Relaxed point defects in V4AlC3 (P63/mmc)

Each is one defect in a periodic cell, named by the atoms that it adds and removes. Nearby atoms may have rearranged, and its site needn't be the most stable one. Unless it was free, the lattice is the bulk crystal's, which may come from another functional.

Si in place of one C atom (Al18C53SiV72), relaxed in r2SCAN:
144
Lattice="-8.7199 0 0 4.3599 -7.5516 0 0 0 22.7133" pbc="T T T"
C -1.446 -7.551 0.001
C 1.449 -7.551 0.001
C -5.815 -5.028 0.001
C -2.902 -5.029 0.001
C 0.001 -5.034 -0.001
C -7.262 -2.522 0.001
C -4.359 -2.516 0.002
C -1.455 -2.522 0.001
Si -8.719 0.001 0.001
V -1.448 -5.871 1.243
V 1.451 -5.871 1.243
V -5.816 -3.358 1.238
V -2.901 -3.358 1.238
V 0.001 -3.36 1.243
V -4.358 -0.834 1.238
V -4.358 -5.745 1.343
V -7.155 -0.902 1.343
V -1.562 -0.902 1.343
C -2.899 -6.708 2.48
C 0.001 -6.71 2.463
C 2.902 -6.708 2.48
C -4.359 -4.16 2.506
C -1.45 -4.196 2.463
C 1.453 -4.196 2.463
C -5.782 -1.694 2.506
C -2.935 -1.694 2.506
C 0.001 -1.684 2.48
V -4.358 -7.551 3.541
V -1.443 -7.539 3.546
V 1.446 -7.539 3.546
V -2.891 -5.031 3.546
V 0.001 -5.034 3.522
V 2.894 -5.031 3.545
V -1.447 -2.53 3.546
V 1.45 -2.53 3.545
V -4.358 -2.516 3.559
Al -4.358 -5.873 5.698
Al -1.446 -5.869 5.7
Al 1.45 -5.869 5.7
Al -5.816 -3.358 5.704
Al -2.9 -3.358 5.704
Al 0.002 -3.362 5.7
Al -7.265 -0.838 5.698
Al -4.358 -0.832 5.704
Al -1.452 -0.838 5.698
V -4.358 -7.55 7.857
V -1.452 -7.55 7.858
V 1.455 -7.55 7.858
V -5.812 -5.034 7.858
V -2.904 -5.034 7.858
V 0.002 -5.033 7.859
V -7.265 -2.516 7.858
V -4.358 -2.516 7.856
V -1.451 -2.516 7.858
C -2.905 -6.712 8.916
C 0.002 -6.711 8.916
C 2.909 -6.712 8.916
C -4.358 -4.194 8.915
C -1.451 -4.194 8.916
C 1.455 -4.194 8.916
C -5.811 -1.677 8.915
C -2.905 -1.677 8.915
C 0.002 -1.677 8.916
V -4.358 -5.872 10.127
V -1.451 -5.872 10.128
V 1.455 -5.872 10.128
V -5.811 -3.355 10.127
V -2.905 -3.355 10.127
V 0.002 -3.355 10.128
V -7.265 -0.838 10.127
V -4.358 -0.838 10.127
V -1.451 -0.838 10.127
C -4.358 -7.55 11.357
C -1.451 -7.55 11.357
C 1.455 -7.55 11.357
C -5.811 -5.033 11.357
C -2.905 -5.033 11.357
C 0.002 -5.033 11.358
C -7.264 -2.516 11.357
C -4.358 -2.516 11.357
C -1.451 -2.516 11.357
V -2.905 -6.711 12.587
V 0.002 -6.711 12.587
V 2.909 -6.711 12.587
V -4.358 -4.194 12.587
V -1.451 -4.194 12.587
V 1.455 -4.194 12.587
V -5.811 -1.677 12.587
V -2.905 -1.677 12.587
V 0.002 -1.677 12.587
C -4.358 -5.873 13.799
C -1.451 -5.872 13.8
C 1.455 -5.872 13.8
C -5.811 -3.355 13.798
C -2.905 -3.355 13.798
C 0.002 -3.355 13.8
C -7.265 -0.838 13.799
C -4.358 -0.838 13.798
C -1.451 -0.838 13.799
V -4.358 -7.55 14.857
V -5.811 -5.033 14.857
V -2.905 -5.033 14.857
V 0.002 -5.033 14.858
V -7.264 -2.516 14.857
V -4.358 -2.516 14.855
V -1.452 -2.516 14.857
V -5.812 0 14.857
V -2.904 0.001 14.857
Al -2.905 -6.712 17.017
Al 0.002 -6.717 17.011
Al 2.909 -6.712 17.017
Al -4.358 -4.188 17.015
Al -1.456 -4.192 17.011
Al 1.46 -4.191 17.011
Al -5.806 -1.68 17.015
Al -2.91 -1.68 17.015
Al 0.002 -1.677 17.017
V -4.358 -7.551 19.173
V -5.806 -5.02 19.169
V -2.91 -5.02 19.169
V 0.002 -5.034 19.156
V -7.251 -2.519 19.169
V -4.358 -2.516 19.193
V -1.466 -2.519 19.169
V -5.803 -0.011 19.169
V -2.914 -0.011 19.169
C -4.358 -5.866 20.235
C -1.422 -5.856 20.208
C 1.425 -5.856 20.208
C 0.001 -3.39 20.208
C -7.259 -0.842 20.235
C -1.458 -0.842 20.235
C -5.81 -3.354 20.252
C -2.907 -3.355 20.252
C -4.358 -0.84 20.252
V -2.795 -6.648 21.372
V 2.798 -6.648 21.371
V 0.001 -1.805 21.371
V 0.001 -6.716 21.477
V -4.359 -4.19 21.471
V -1.456 -4.192 21.477
V 1.459 -4.192 21.477
V -5.808 -1.68 21.471
V -2.909 -1.68 21.471
